Relaxed structures from a DFT study of an adlayer of NH2 on Ru(0001)

They can include metastable forms and reference structures, such as a clean host or a free molecule. Learned potentials proposed many of the starting structures, and made any amorphous part.

A slab (H24N12Ru64), relaxed in rev-vdW-DF2 with the first 32 atoms held:
100
Lattice="10.8425 0 0 -5.4212 9.3898 0 0 0 22.5" pbc="T T F"
Ru 0 1.565 6
Ru 2.711 1.565 6
Ru 5.421 1.565 6
Ru 8.132 1.565 6
Ru -1.355 3.912 6
Ru 1.355 3.912 6
Ru 4.066 3.912 6
Ru 6.777 3.912 6
Ru -2.711 6.26 6
Ru 0 6.26 6
Ru 2.711 6.26 6
Ru 5.421 6.26 6
Ru -4.066 8.607 6
Ru -1.355 8.607 6
Ru 1.355 8.607 6
Ru 4.066 8.607 6
Ru 1.355 0.783 8.138
Ru 4.066 0.783 8.138
Ru 6.777 0.783 8.138
Ru 9.487 0.783 8.138
Ru 0 3.13 8.138
Ru 2.711 3.13 8.138
Ru 5.421 3.13 8.138
Ru 8.132 3.13 8.138
Ru -1.355 5.477 8.138
Ru 1.355 5.477 8.138
Ru 4.066 5.477 8.138
Ru 6.777 5.477 8.138
Ru -2.711 7.825 8.138
Ru 0 7.825 8.138
Ru 2.711 7.825 8.138
Ru 5.421 7.825 8.138
Ru -1.346 3.913 10.232
Ru 4.08 3.905 10.224
Ru 2.706 6.265 10.232
Ru 0.015 1.551 10.306
Ru 2.715 1.552 10.277
Ru 5.426 1.571 10.278
Ru 8.15 1.563 10.25
Ru 1.337 3.897 10.265
Ru 6.76 3.923 10.262
Ru -2.697 6.277 10.261
Ru -0.003 6.266 10.258
Ru 5.434 6.268 10.272
Ru -4.058 8.605 10.258
Ru -1.32 8.617 10.268
Ru 1.343 8.586 10.252
Ru 4.106 8.614 10.282
Ru 2.716 3.148 12.233
Ru 6.765 0.699 12.281
Ru 8.04 3.108 12.267
Ru -1.357 5.402 12.301
Ru 4.077 5.414 12.258
Ru 1.373 5.517 12.312
Ru -2.595 7.825 12.295
Ru 2.802 7.792 12.279
Ru 9.418 0.829 12.379
Ru 4.049 0.868 12.387
Ru 6.831 5.555 12.371
Ru 1.35 0.837 12.5
Ru 0.006 3.184 12.519
Ru 5.476 3.173 12.545
Ru 5.375 7.827 12.512
Ru 0.053 7.815 12.822
N 1.013 2.215 14.036
N 6.939 2.933 14.044
N 4.442 4.339 14.006
N 3.912 7.541 14.049
N -4.482 8.866 14.005
N -0.949 4.303 14.065
N 1.011 6.425 14.128
N -1.592 7.734 14.127
N 0.904 9.238 14.12
N 9.364 0.936 14.486
N 3.922 1.122 14.479
H 1.769 2.72 14.518
H -1.735 3.829 14.521
N 6.834 5.655 14.472
H 3.947 6.646 14.548
H -3.707 8.435 14.517
H 6.944 2.062 14.579
H 3.684 3.946 14.576
H 5.194 4.738 14.61
H 1.811 6.813 14.638
H -5.186 9.281 14.646
H 5.56 0.267 14.684
H 6.856 3.763 14.657
H -1.647 6.891 14.707
H 4.019 8.324 14.71
H -1.558 8.589 14.711
H 1.612 8.796 14.714
H 8.456 0.6 14.824
H 2.966 1.112 14.846
H 0.392 1.813 14.753
H 9.355 1.92 14.778
H 4.359 1.985 14.818
H -0.237 4.504 14.777
H 0.323 6.097 14.812
H 6.459 6.542 14.822
H -3.06 5.582 14.858

A slab (H26N13Ru64), relaxed in rev-vdW-DF2 with the first 32 atoms held:
103
Lattice="10.8425 0 0 -5.4212 9.3898 0 0 0 22.5" pbc="T T F"
Ru 0 1.565 6
Ru 2.711 1.565 6
Ru 5.421 1.565 6
Ru 8.132 1.565 6
Ru -1.355 3.912 6
Ru 1.355 3.912 6
Ru 4.066 3.912 6
Ru 6.777 3.912 6
Ru -2.711 6.26 6
Ru 0 6.26 6
Ru 2.711 6.26 6
Ru 5.421 6.26 6
Ru -4.066 8.607 6
Ru -1.355 8.607 6
Ru 1.355 8.607 6
Ru 4.066 8.607 6
Ru 1.355 0.783 8.138
Ru 4.066 0.783 8.138
Ru 6.777 0.783 8.138
Ru 9.487 0.783 8.138
Ru 0 3.13 8.138
Ru 2.711 3.13 8.138
Ru 5.421 3.13 8.138
Ru 8.132 3.13 8.138
Ru -1.355 5.477 8.138
Ru 1.355 5.477 8.138
Ru 4.066 5.477 8.138
Ru 6.777 5.477 8.138
Ru -2.711 7.825 8.138
Ru 0 7.825 8.138
Ru 2.711 7.825 8.138
Ru 5.421 7.825 8.138
Ru 8.155 1.564 10.235
Ru -1.326 3.92 10.224
Ru 4.078 3.897 10.23
Ru -2.688 6.277 10.246
Ru -4.06 8.604 10.242
Ru 0.016 1.544 10.297
Ru 2.71 1.565 10.301
Ru 5.421 1.576 10.267
Ru 1.333 3.906 10.268
Ru 6.767 3.927 10.254
Ru 0.016 6.27 10.261
Ru 2.694 6.251 10.262
Ru 5.444 6.267 10.266
Ru -1.315 8.636 10.266
Ru 1.343 8.582 10.252
Ru 4.103 8.604 10.282
Ru 8.076 3.109 12.238
Ru 6.767 0.729 12.259
Ru 2.661 3.196 12.292
Ru -1.334 5.402 12.286
Ru 4.148 5.41 12.257
Ru -2.603 7.848 12.262
Ru 2.793 7.789 12.287
Ru 9.402 0.81 12.363
Ru 4.043 0.913 12.398
Ru 6.879 5.567 12.352
Ru 1.332 0.812 12.503
Ru -0.048 3.135 12.541
Ru 5.543 3.183 12.54
Ru 1.421 5.485 12.497
Ru 5.365 7.804 12.505
Ru -0.001 7.912 12.783
N 7.01 2.913 14.031
N 4.739 4.415 14.007
N -4.459 8.797 13.995
N 0.799 2.02 14.063
N -0.982 4.315 14.07
N 2.13 4.329 14.079
N 0.869 6.621 14.105
N 3.914 7.529 14.057
N -1.622 7.817 14.101
N 0.861 9.309 14.097
N 9.268 0.876 14.477
N 3.909 1.157 14.505
H -1.782 3.844 14.505
N 7.033 5.678 14.456
H -3.659 8.374 14.472
H 7.003 2.038 14.557
H 1.583 2.402 14.595
H 4.082 3.876 14.576
H 5.528 4.805 14.564
H 2.761 4.915 14.632
H 4.004 6.64 14.557
H 1.669 6.978 14.643
H 5.515 0.341 14.659
H 0.123 1.551 14.682
H 6.965 3.737 14.653
H 1.335 4.094 14.681
H -1.655 6.98 14.69
H 4.028 8.316 14.712
H -1.586 8.681 14.677
H 1.544 8.842 14.701
H -5.139 9.169 14.678
H 8.381 0.475 14.793
H 9.172 1.86 14.758
H 4.341 2.02 14.849
H -0.347 4.581 14.836
H -2.846 5.591 14.792
H 0.194 6.226 14.772
H 6.67 6.556 14.837
H 2.948 1.164 14.859

A slab (H26N13Ru64), relaxed in rev-vdW-DF2 with the first 32 atoms held:
103
Lattice="10.8425 0 0 -5.4212 9.3898 0 0 0 22.5" pbc="T T F"
Ru 0 1.565 6
Ru 2.711 1.565 6
Ru 5.421 1.565 6
Ru 8.132 1.565 6
Ru -1.355 3.912 6
Ru 1.355 3.912 6
Ru 4.066 3.912 6
Ru 6.777 3.912 6
Ru -2.711 6.26 6
Ru 0 6.26 6
Ru 2.711 6.26 6
Ru 5.421 6.26 6
Ru -4.066 8.607 6
Ru -1.355 8.607 6
Ru 1.355 8.607 6
Ru 4.066 8.607 6
Ru 1.355 0.783 8.138
Ru 4.066 0.783 8.138
Ru 6.777 0.783 8.138
Ru 9.487 0.783 8.138
Ru 0 3.13 8.138
Ru 2.711 3.13 8.138
Ru 5.421 3.13 8.138
Ru 8.132 3.13 8.138
Ru -1.355 5.477 8.138
Ru 1.355 5.477 8.138
Ru 4.066 5.477 8.138
Ru 6.777 5.477 8.138
Ru -2.711 7.825 8.138
Ru 0 7.825 8.138
Ru 2.711 7.825 8.138
Ru 5.421 7.825 8.138
Ru 5.435 1.59 10.238
Ru 8.156 1.568 10.232
Ru -1.323 3.923 10.227
Ru -2.689 6.279 10.241
Ru -4.069 8.607 10.242
Ru -1.318 8.616 10.247
Ru 1.343 8.584 10.249
Ru 0.025 1.556 10.293
Ru 2.696 1.577 10.28
Ru 1.356 3.895 10.307
Ru 4.064 3.886 10.258
Ru 6.77 3.93 10.253
Ru 0.022 6.273 10.264
Ru 2.688 6.25 10.267
Ru 5.445 6.269 10.264
Ru 4.098 8.603 10.278
Ru 6.765 0.758 12.247
Ru 8.081 3.112 12.242
Ru 4.061 0.879 12.276
Ru -1.327 5.421 12.282
Ru 4.144 5.426 12.261
Ru 6.886 5.572 12.346
Ru 2.775 7.801 12.287
Ru -2.624 7.86 12.25
Ru 9.4 0.811 12.35
Ru 1.285 0.802 12.511
Ru -0.061 3.139 12.542
Ru 2.746 3.112 12.522
Ru 1.44 5.492 12.502
Ru 5.352 7.803 12.511
Ru 5.558 3.23 12.554
Ru -0.024 7.939 12.776
N 7.021 2.945 14.044
N 4.77 4.498 14.03
N -4.486 8.794 14.007
N 6.182 0 14.103
N 3.6 1.758 14.107
N 0.709 2.006 14.081
N -0.964 4.35 14.068
N 2.093 4.373 14.083
N 0.877 6.671 14.102
N 3.9 7.533 14.056
N -1.646 7.882 14.109
N 9.209 0.859 14.47
H -1.756 3.872 14.509
N 7.08 5.702 14.459
H 3.992 6.641 14.55
H -3.684 8.363 14.472
H 5.456 0.488 14.638
H 7.019 2.071 14.572
H 4.146 3.969 14.643
H 5.573 4.902 14.557
H 1.686 7.036 14.623
H 8.33 0.413 14.742
H 2.899 1.293 14.695
H -0.005 1.534 14.656
H 9.053 1.837 14.745
H 4.345 2.131 14.708
H 1.451 2.377 14.679
H 6.991 3.773 14.663
H 1.325 4.071 14.689
H 2.753 4.902 14.659
H -1.68 7.053 14.712
H 4.015 8.316 14.714
H -1.651 8.719 14.705
H -5.161 9.156 14.699
H -0.328 4.63 14.828
H -2.793 5.603 14.772
H 0.214 6.275 14.781
H 6.735 6.586 14.841
H 1.386 8.923 14.77

A slab (H26N13Ru64), relaxed in rev-vdW-DF2 with the first 32 atoms held:
103
Lattice="10.8425 0 0 -5.4212 9.3898 0 0 0 22.5" pbc="T T F"
Ru 0 1.565 6
Ru 2.711 1.565 6
Ru 5.421 1.565 6
Ru 8.132 1.565 6
Ru -1.355 3.912 6
Ru 1.355 3.912 6
Ru 4.066 3.912 6
Ru 6.777 3.912 6
Ru -2.711 6.26 6
Ru 0 6.26 6
Ru 2.711 6.26 6
Ru 5.421 6.26 6
Ru -4.066 8.607 6
Ru -1.355 8.607 6
Ru 1.355 8.607 6
Ru 4.066 8.607 6
Ru 1.355 0.783 8.138
Ru 4.066 0.783 8.138
Ru 6.777 0.783 8.138
Ru 9.487 0.783 8.138
Ru 0 3.13 8.138
Ru 2.711 3.13 8.138
Ru 5.421 3.13 8.138
Ru 8.132 3.13 8.138
Ru -1.355 5.477 8.138
Ru 1.355 5.477 8.138
Ru 4.066 5.477 8.138
Ru 6.777 5.477 8.138
Ru -2.711 7.825 8.138
Ru 0 7.825 8.138
Ru 2.711 7.825 8.138
Ru 5.421 7.825 8.138
Ru 8.143 1.571 10.24
Ru -1.336 3.923 10.242
Ru 4.096 3.893 10.235
Ru 5.462 6.249 10.235
Ru -4.041 8.609 10.237
Ru 4.089 8.622 10.243
Ru 2.703 1.548 10.281
Ru 0.004 1.566 10.267
Ru 5.43 1.576 10.25
Ru 1.329 3.897 10.261
Ru 6.747 3.919 10.254
Ru 2.699 6.249 10.267
Ru -2.683 6.3 10.288
Ru 0.025 6.276 10.274
Ru -1.339 8.584 10.314
Ru 1.354 8.577 10.267
Ru 6.794 0.743 12.272
Ru 9.407 0.82 12.346
Ru 4.094 0.879 12.315
Ru 8.032 3.112 12.264
Ru 2.689 3.193 12.265
Ru -1.322 5.418 12.295
Ru 4.167 5.421 12.259
Ru 2.864 7.791 12.3
Ru 5.388 7.8 12.263
Ru 1.362 0.854 12.448
Ru 6.866 5.56 12.366
Ru -0.053 3.117 12.544
Ru 1.462 5.461 12.488
Ru -2.641 7.86 12.515
Ru 5.431 3.138 12.814
Ru 0.13 7.858 12.783
N 2.143 4.238 14.049
N 4.166 7.655 14.027
N -3.671 8.92 13.974
N 0.751 1.938 14.058
N 7.074 2.998 14.121
N -0.933 4.338 14.078
N 4.775 4.643 14.107
N 1.062 6.609 14.118
N -1.387 7.663 14.136
N 0.941 9.266 14.12
N 4.355 1.86 14.16
H -4.519 8.572 14.438
N 9.246 0.917 14.466
H -1.716 3.855 14.529
N 7.111 5.755 14.485
H 0.076 1.376 14.61
H 7.113 2.124 14.649
H 3.548 2.337 14.574
H 1.339 3.968 14.62
H 2.741 4.842 14.615
H 5.616 5.058 14.579
H 4.265 6.796 14.575
H 1.906 6.952 14.597
H 4.23 8.505 14.612
H 9.196 1.903 14.744
H 1.518 2.261 14.653
H 7.042 3.817 14.749
H -1.421 6.785 14.667
H 1.665 8.791 14.666
H -3.073 9.355 14.691
H 5.648 0.189 14.783
H 8.354 0.541 14.792
H 4.184 4.169 14.794
H -0.285 4.614 14.829
H -2.769 5.539 14.759
H 0.43 6.228 14.837
H 6.958 6.716 14.802
H -1.45 8.437 14.813
H 5.001 1.653 14.932

A slab (H26N13Ru64), relaxed in rev-vdW-DF2 with the first 32 atoms held:
103
Lattice="10.8425 0 0 -5.4212 9.3898 0 0 0 22.5" pbc="T T F"
Ru 0 1.565 6
Ru 2.711 1.565 6
Ru 5.421 1.565 6
Ru 8.132 1.565 6
Ru -1.355 3.912 6
Ru 1.355 3.912 6
Ru 4.066 3.912 6
Ru 6.777 3.912 6
Ru -2.711 6.26 6
Ru 0 6.26 6
Ru 2.711 6.26 6
Ru 5.421 6.26 6
Ru -4.066 8.607 6
Ru -1.355 8.607 6
Ru 1.355 8.607 6
Ru 4.066 8.607 6
Ru 1.355 0.783 8.138
Ru 4.066 0.783 8.138
Ru 6.777 0.783 8.138
Ru 9.487 0.783 8.138
Ru 0 3.13 8.138
Ru 2.711 3.13 8.138
Ru 5.421 3.13 8.138
Ru 8.132 3.13 8.138
Ru -1.355 5.477 8.138
Ru 1.355 5.477 8.138
Ru 4.066 5.477 8.138
Ru 6.777 5.477 8.138
Ru -2.711 7.825 8.138
Ru 0 7.825 8.138
Ru 2.711 7.825 8.138
Ru 5.421 7.825 8.138
Ru 8.156 1.563 10.23
Ru -1.321 3.928 10.233
Ru 4.084 3.891 10.223
Ru 5.46 6.249 10.233
Ru -4.04 8.607 10.237
Ru 4.085 8.617 10.242
Ru 2.711 1.545 10.304
Ru 0.008 1.564 10.27
Ru 5.421 1.574 10.265
Ru 1.338 3.898 10.267
Ru 6.765 3.922 10.254
Ru 2.697 6.25 10.264
Ru -2.677 6.303 10.287
Ru 0.022 6.275 10.273
Ru -1.335 8.602 10.332
Ru 1.354 8.578 10.257
Ru 8.079 3.108 12.238
Ru 4.158 5.403 12.247
Ru 6.78 0.732 12.254
Ru 9.411 0.804 12.346
Ru 2.687 3.183 12.286
Ru -1.32 5.416 12.298
Ru 2.852 7.788 12.301
Ru 5.377 7.792 12.26
Ru 4.071 0.912 12.392
Ru 6.866 5.559 12.358
Ru 1.347 0.846 12.457
Ru 5.545 3.183 12.547
Ru 1.458 5.469 12.498
Ru -2.636 7.837 12.513
Ru -0.04 3.113 12.553
Ru 0.108 7.868 12.785
N -3.739 8.853 13.949
N 7.016 2.916 14.036
N 4.746 4.428 14.014
N 4.145 7.603 14.026
N 0.744 1.94 14.068
N -0.955 4.326 14.074
N 2.134 4.258 14.06
N 1.034 6.619 14.122
N -1.405 7.703 14.14
N 0.91 9.293 14.101
H -4.587 8.479 14.391
N 9.248 0.886 14.459
N 3.974 1.181 14.509
H -1.746 3.853 14.521
N 7.037 5.684 14.468
H 0.066 1.383 14.62
H 7.037 2.037 14.556
H 4.118 3.859 14.585
H 1.333 4.01 14.647
H 2.768 4.83 14.623
H 5.539 4.824 14.563
H 4.235 6.738 14.568
H 1.87 6.969 14.609
H 4.216 8.441 14.627
H 5.582 0.277 14.704
H 9.156 1.867 14.743
H 1.49 2.307 14.664
H 6.971 3.732 14.667
H -1.441 6.855 14.716
H -1.442 8.553 14.734
H 1.614 8.832 14.684
H -3.138 9.235 14.691
H 8.373 0.472 14.786
H 3.096 1.616 14.807
H 4.676 1.877 14.792
H -0.318 4.611 14.831
H -2.833 5.566 14.769
H 0.397 6.236 14.835
H 6.763 6.603 14.829

A slab (H28N14Ru64), relaxed in rev-vdW-DF2 with the first 32 atoms held:
106
Lattice="10.8425 0 0 -5.4212 9.3898 0 0 0 22.5" pbc="T T F"
Ru 0 1.565 6
Ru 2.711 1.565 6
Ru 5.421 1.565 6
Ru 8.132 1.565 6
Ru -1.355 3.912 6
Ru 1.355 3.912 6
Ru 4.066 3.912 6
Ru 6.777 3.912 6
Ru -2.711 6.26 6
Ru 0 6.26 6
Ru 2.711 6.26 6
Ru 5.421 6.26 6
Ru -4.066 8.607 6
Ru -1.355 8.607 6
Ru 1.355 8.607 6
Ru 4.066 8.607 6
Ru 1.355 0.783 8.138
Ru 4.066 0.783 8.138
Ru 6.777 0.783 8.138
Ru 9.487 0.783 8.138
Ru 0 3.13 8.138
Ru 2.711 3.13 8.138
Ru 5.421 3.13 8.138
Ru 8.132 3.13 8.138
Ru -1.355 5.477 8.138
Ru 1.355 5.477 8.138
Ru 4.066 5.477 8.138
Ru 6.777 5.477 8.138
Ru -2.711 7.825 8.138
Ru 0 7.825 8.138
Ru 2.711 7.825 8.138
Ru 5.421 7.825 8.138
Ru 0.01 1.595 10.238
Ru 2.721 1.575 10.245
Ru 8.142 1.581 10.241
Ru 1.337 3.912 10.244
Ru -0.003 6.269 10.243
Ru 2.727 6.275 10.249
Ru 5.438 1.541 10.296
Ru -1.364 3.88 10.269
Ru 4.083 3.935 10.261
Ru 6.786 3.901 10.279
Ru -2.729 6.241 10.262
Ru 5.412 6.279 10.269
Ru -4.083 8.584 10.256
Ru -1.315 8.611 10.259
Ru 1.317 8.614 10.273
Ru 4.097 8.625 10.25
Ru 1.376 0.752 12.269
Ru 9.559 0.899 12.277
Ru 5.324 3.12 12.334
Ru 2.655 3.159 12.259
Ru -1.314 5.404 12.286
Ru 1.364 5.562 12.267
Ru -2.62 7.78 12.265
Ru 2.801 7.904 12.257
Ru 3.987 0.825 12.354
Ru 3.996 5.466 12.372
Ru 6.709 0.779 12.485
Ru 8.03 3.168 12.508
Ru 6.811 5.517 12.469
Ru 5.434 7.914 12.746
Ru 0.083 3.16 12.812
Ru 0.001 7.807 12.773
N 7.561 1.828 13.994
N 7.452 4.417 14.036
N 1.738 3.145 14.103
N 1.077 6.565 14.093
N 6.16 6.56 14.079
N -1.655 7.562 14.113
N 3.776 8.109 14.073
N -4.406 9.132 14.111
N 0.653 9.164 14.129
N -0.68 1.792 14.175
N -0.71 4.542 14.15
N 5.202 3.132 14.437
N 3.674 0.84 14.473
H 8.263 1.252 14.457
H 6.592 4.053 14.532
N 3.742 5.509 14.485
H 1.872 7.065 14.499
H -3.65 8.569 14.505
H 5.258 0.199 14.64
H 4.221 3.356 14.613
H 5.395 6.154 14.638
H -1.626 6.659 14.596
H 3.81 8.97 14.627
H 2.74 0.491 14.689
H 0.122 1.498 14.73
H 6.93 2.207 14.702
H 1.817 2.306 14.686
H 1.826 3.969 14.706
H -1.382 4.051 14.747
H -2.78 4.948 14.662
H -3.918 6.861 14.694
H 3.8 7.231 14.654
H 3.64 1.792 14.828
H 5.298 2.177 14.789
H -1.306 2.293 14.814
H 0.062 4.83 14.751
H 2.769 5.447 14.785
H -1.595 8.342 14.785
H 1.403 8.858 14.758
H 0.412 6.391 14.855
H -5.073 9.296 14.873
H 4.269 4.83 15.04

A slab (H28N14Ru64), relaxed in rev-vdW-DF2 with the first 32 atoms held:
106
Lattice="10.8425 0 0 -5.4212 9.3898 0 0 0 22.5" pbc="T T F"
Ru 0 1.565 6
Ru 2.711 1.565 6
Ru 5.421 1.565 6
Ru 8.132 1.565 6
Ru -1.355 3.912 6
Ru 1.355 3.912 6
Ru 4.066 3.912 6
Ru 6.777 3.912 6
Ru -2.711 6.26 6
Ru 0 6.26 6
Ru 2.711 6.26 6
Ru 5.421 6.26 6
Ru -4.066 8.607 6
Ru -1.355 8.607 6
Ru 1.355 8.607 6
Ru 4.066 8.607 6
Ru 1.355 0.783 8.138
Ru 4.066 0.783 8.138
Ru 6.777 0.783 8.138
Ru 9.487 0.783 8.138
Ru 0 3.13 8.138
Ru 2.711 3.13 8.138
Ru 5.421 3.13 8.138
Ru 8.132 3.13 8.138
Ru -1.355 5.477 8.138
Ru 1.355 5.477 8.138
Ru 4.066 5.477 8.138
Ru 6.777 5.477 8.138
Ru -2.711 7.825 8.138
Ru 0 7.825 8.138
Ru 2.711 7.825 8.138
Ru 5.421 7.825 8.138
Ru 0.015 1.601 10.244
Ru 2.723 1.579 10.241
Ru 8.14 1.586 10.22
Ru 1.334 3.906 10.244
Ru 0.005 6.268 10.244
Ru 2.728 6.267 10.248
Ru 4.097 8.616 10.242
Ru 5.438 1.544 10.297
Ru -1.358 3.88 10.271
Ru 4.083 3.934 10.264
Ru 6.784 3.9 10.287
Ru -2.728 6.244 10.269
Ru 5.421 6.276 10.272
Ru -4.076 8.583 10.257
Ru -1.318 8.609 10.261
Ru 1.314 8.616 10.274
Ru 9.515 0.869 12.215
Ru 2.801 7.884 12.244
Ru 1.368 0.756 12.269
Ru 5.322 3.106 12.349
Ru 2.634 3.16 12.271
Ru -1.291 5.406 12.289
Ru 1.375 5.553 12.281
Ru -2.609 7.782 12.283
Ru 3.983 0.828 12.357
Ru 4.02 5.46 12.374
Ru 6.73 0.768 12.472
Ru 8.079 3.186 12.488
Ru 6.811 5.533 12.488
Ru 5.434 7.934 12.75
Ru 0.023 7.823 12.783
Ru 0.028 3.08 12.996
N 7.775 1.754 13.908
N 7.452 4.391 14.03
N 1.789 3.169 14.13
N 1.129 6.591 14.101
N 6.245 6.641 14.1
N -1.634 7.569 14.112
N 3.764 8.104 14.059
N 0.66 9.2 14.139
N -4.577 9.293 14.068
N -0.704 4.639 14.162
H 8.604 1.309 14.334
N 3.651 0.812 14.467
N 5.27 3.065 14.452
H 6.598 3.99 14.521
N 3.842 5.508 14.476
H 1.941 7.086 14.478
H 5.249 0.201 14.647
H 0.134 0.438 14.601
H 2.697 0.5 14.648
H -1.601 6.67 14.601
H 3.834 7.209 14.617
H 7.2 2.099 14.687
H 1.931 2.331 14.702
H 4.302 3.267 14.709
H 1.87 3.996 14.73
H -2.803 4.933 14.668
H 0.086 4.945 14.729
H 5.51 6.244 14.704
H -3.806 6.979 14.659
H -3.961 8.791 14.716
H 3.801 8.936 14.658
N -0.576 2.039 14.81
H 5.439 2.119 14.803
H -1.373 4.207 14.802
H 2.886 5.392 14.817
H -1.616 8.367 14.767
H 1.411 8.899 14.77
H 3.687 1.745 14.87
H 0.477 6.456 14.882
H 4.421 4.827 14.975
H -1.331 2.559 15.277
H 0.213 2.16 15.462

A slab (H28N14Ru64), relaxed in rev-vdW-DF2 with the first 32 atoms held:
106
Lattice="10.8425 0 0 -5.4212 9.3898 0 0 0 22.5" pbc="T T F"
Ru 0 1.565 6
Ru 2.711 1.565 6
Ru 5.421 1.565 6
Ru 8.132 1.565 6
Ru -1.355 3.912 6
Ru 1.355 3.912 6
Ru 4.066 3.912 6
Ru 6.777 3.912 6
Ru -2.711 6.26 6
Ru 0 6.26 6
Ru 2.711 6.26 6
Ru 5.421 6.26 6
Ru -4.066 8.607 6
Ru -1.355 8.607 6
Ru 1.355 8.607 6
Ru 4.066 8.607 6
Ru 1.355 0.783 8.138
Ru 4.066 0.783 8.138
Ru 6.777 0.783 8.138
Ru 9.487 0.783 8.138
Ru 0 3.13 8.138
Ru 2.711 3.13 8.138
Ru 5.421 3.13 8.138
Ru 8.132 3.13 8.138
Ru -1.355 5.477 8.138
Ru 1.355 5.477 8.138
Ru 4.066 5.477 8.138
Ru 6.777 5.477 8.138
Ru -2.711 7.825 8.138
Ru 0 7.825 8.138
Ru 2.711 7.825 8.138
Ru 5.421 7.825 8.138
Ru 0.016 1.6 10.245
Ru 2.713 1.585 10.24
Ru 8.132 1.585 10.221
Ru -4.084 8.588 10.247
Ru 1.337 8.608 10.245
Ru 5.438 1.541 10.296
Ru -1.358 3.877 10.267
Ru 1.331 3.925 10.264
Ru 4.079 3.927 10.264
Ru 6.782 3.893 10.287
Ru -2.74 6.236 10.258
Ru 0.013 6.266 10.263
Ru 2.723 6.264 10.261
Ru 5.423 6.273 10.27
Ru -1.336 8.608 10.265
Ru 4.091 8.612 10.254
Ru 9.512 0.875 12.218
Ru 1.359 0.758 12.267
Ru 3.969 0.824 12.344
Ru 2.635 3.153 12.29
Ru -1.284 5.388 12.269
Ru -2.647 7.782 12.261
Ru 2.801 7.855 12.263
Ru 6.735 0.736 12.438
Ru 5.317 3.076 12.355
Ru 4.061 5.442 12.366
Ru 1.405 5.608 12.364
Ru 8.066 3.163 12.493
Ru 6.806 5.521 12.494
Ru -0.087 7.849 12.511
Ru 5.42 7.955 12.756
Ru 0.011 3.099 12.991
N 7.748 1.708 13.909
N 7.421 4.364 14.033
N -1.55 7.505 14.033
N 0.761 8.955 14.02
N 1.777 3.179 14.137
N -0.732 4.667 14.131
N 6.353 6.717 14.096
N 3.777 8.031 14.078
N -4.631 9.347 14.063
N 3.712 0.74 14.441
H 8.561 1.251 14.35
N 5.31 2.921 14.456
H 6.604 3.893 14.524
N 4.085 5.39 14.456
N 1.439 5.998 14.452
H -1.483 6.601 14.506
H 2.812 0.301 14.641
H 0.082 0.535 14.565
H -3.655 7.079 14.571
H 3.86 7.129 14.612
H 1.542 8.579 14.564
H 0.007 9.366 14.61
H 5.39 1.943 14.745
H 7.152 2.053 14.673
H 1.886 2.355 14.736
H 1.723 4.057 14.686
H 8.001 4.9 14.683
H 0.073 5.07 14.652
H 0.764 6.734 14.679
H -1.465 8.284 14.7
H 3.792 8.846 14.701
H -4.038 8.87 14.75
H 3.61 1.675 14.833
N -0.601 2.092 14.809
H 4.409 3.222 14.831
H -1.398 4.255 14.785
H 3.307 4.838 14.823
H 4.91 4.872 14.764
H 2.329 6.343 14.809
H 5.676 6.364 14.785
H -1.409 2.577 15.218
H 0.15 2.292 15.486

A slab (H28N14Ru64), relaxed in rev-vdW-DF2 with the first 32 atoms held:
106
Lattice="10.8425 0 0 -5.4212 9.3898 0 0 0 22.5" pbc="T T F"
Ru 0 1.565 6
Ru 2.711 1.565 6
Ru 5.421 1.565 6
Ru 8.132 1.565 6
Ru -1.355 3.912 6
Ru 1.355 3.912 6
Ru 4.066 3.912 6
Ru 6.777 3.912 6
Ru -2.711 6.26 6
Ru 0 6.26 6
Ru 2.711 6.26 6
Ru 5.421 6.26 6
Ru -4.066 8.607 6
Ru -1.355 8.607 6
Ru 1.355 8.607 6
Ru 4.066 8.607 6
Ru 1.355 0.783 8.138
Ru 4.066 0.783 8.138
Ru 6.777 0.783 8.138
Ru 9.487 0.783 8.138
Ru 0 3.13 8.138
Ru 2.711 3.13 8.138
Ru 5.421 3.13 8.138
Ru 8.132 3.13 8.138
Ru -1.355 5.477 8.138
Ru 1.355 5.477 8.138
Ru 4.066 5.477 8.138
Ru 6.777 5.477 8.138
Ru -2.711 7.825 8.138
Ru 0 7.825 8.138
Ru 2.711 7.825 8.138
Ru 5.421 7.825 8.138
Ru 0.01 1.595 10.241
Ru 2.714 1.585 10.245
Ru 8.136 1.578 10.243
Ru -4.09 8.591 10.247
Ru 1.338 8.605 10.245
Ru 5.439 1.538 10.293
Ru -1.364 3.875 10.264
Ru 1.333 3.931 10.264
Ru 4.08 3.93 10.261
Ru 6.783 3.892 10.275
Ru -2.742 6.233 10.253
Ru 0.007 6.266 10.263
Ru 2.723 6.271 10.264
Ru 5.417 6.277 10.269
Ru -1.335 8.61 10.264
Ru 4.092 8.623 10.258
Ru -2.657 7.779 12.247
Ru 1.371 0.762 12.266
Ru 3.975 0.819 12.344
Ru 9.558 0.902 12.285
Ru 5.315 3.091 12.336
Ru 2.655 3.159 12.277
Ru -1.308 5.386 12.265
Ru 2.81 7.88 12.272
Ru 6.722 0.749 12.448
Ru 4.038 5.454 12.367
Ru 1.388 5.611 12.354
Ru 8.006 3.139 12.519
Ru 6.806 5.5 12.475
Ru -0.104 7.833 12.494
Ru 5.436 7.936 12.747
Ru 0.075 3.174 12.807
N 7.524 1.77 14.002
N 7.41 4.38 14.045
N -1.569 7.475 14.036
N 0.765 8.917 13.997
N 1.728 3.167 14.112
N -0.741 4.564 14.115
N 6.286 6.636 14.073
N 3.802 8.055 14.087
N -4.432 9.196 14.093
N -0.713 1.831 14.175
N 5.192 3.012 14.432
N 1.376 6.004 14.449
N 3.768 0.761 14.453
H 8.222 1.194 14.471
H 6.571 3.974 14.539
N 4.005 5.429 14.458
H -1.516 6.556 14.484
H 1.539 8.524 14.539
H -3.688 8.656 14.536
H -3.735 6.95 14.602
H 3.859 7.162 14.641
H 0.03 9.364 14.589
H 2.953 0.225 14.745
H 5.244 2.033 14.73
H 6.879 2.145 14.702
H 1.783 2.341 14.718
H 4.24 3.277 14.693
H 1.682 4.041 14.665
H -1.406 4.088 14.728
H -2.83 4.904 14.684
H 0.034 4.959 14.677
H 5.568 6.275 14.717
H 0.614 6.656 14.66
H -1.421 8.211 14.736
H 3.805 8.898 14.67
H 0.31 0.01 14.832
H 0.08 1.583 14.769
H 3.539 1.691 14.803
H 9.466 2.326 14.777
H 4.764 4.835 14.801
H 3.163 5.006 14.848
H 2.211 6.491 14.773
